Computed properties of Nb8CuNi3Pt12 (R-3m)

This crystal was derived from Nb2CuAl3 (R-3m; itself a constructed crystal) by replacing 75% of the Cu by Ni in an ordered pattern, then replacing Al by Pt.

Method
r2SCAN: meta-GGA DFT (VASP), gave the structure
HSE06: hybrid DFT (VASP), at the r2SCAN geometry
PET-OMat-S: machine-learned potential, relaxed for itself
BEEF-vdW: plane-wave DFT (VASP), relaxed for itself

Computing times, on virtual CPUs of a shared Intel Xeon server
Method | k-points | One run
r2SCAN (VASP) | 4×4×4 | 6.1 min on 16 CPUs
BEEF-vdW (VASP) | 4×4×4 | 4.6 min on 16 CPUs
HSE06 (VASP) | 4×4×4 | 79 min on 16 CPUs
PET-OMat-S | n/a | under 1 s on 1 CPU
One run is the wall time to compute the 24-atom cell from scratch, at fixed geometry with those k-points, plus any analysis of its bands, orbitals and charges, which differs between methods. HSE06 (VASP) takes its exact exchange from every second k-point along each axis.

A machine-learned potential finds that this structure, once disturbed, distorts and gains at least 34 meV per atom. The properties listed below are for a state with no moment on Ni. HSE06 tends to make a metal's bands too wide and its moments too large, so a GGA is often nearer to measurement. BEEF-vdW is a GGA with nonlocal correlation for dispersion forces, fitted with surface chemistry in mind. The density of states is a broadened average over interpolated bands, and can be 20% or more from the value at the Fermi level itself.

Structure
{"space_group": "R-3m (No. 166, hexagonal axes)", "abc_angstrom": [10.444, 10.444, 11.872], "angles": [90, 90, 120], "sites": [["Pt", "18f", 0, 0.25, 0], ["Pt", "18h", 0.1671, 0.0835, 0.3326], ["Ni", "9d", 0, 0.5, 0.5], ["Cu", "3b", 0, 0, 0.5], ["Nb", "18h", 0.5026, 0.0052, 0.1219], ["Nb", "6c", 0, 0, 0.1206]]}

Stability
At 0 K, PET-OMat-S finds it unstable, with imaginary vibration at the zone centre (down to 61i cm⁻¹).

Properties
Property | r2SCAN | HSE06 | PET-OMat-S | BEEF-vdW
Formation energy (eV/atom) | −0.360 | n/a | −0.334 | −0.276
Volume per atom (Å³) | 15.58 | n/a | 15.89 | 16.02
Density of states within 0.4 eV of E_F (states/eV per atom) | 1.02 | 0.66 | n/a | 1.17

It has no band gap in r2SCAN, and the states at the Fermi level are mainly Nb d and Pt d. It has none in HSE06 either.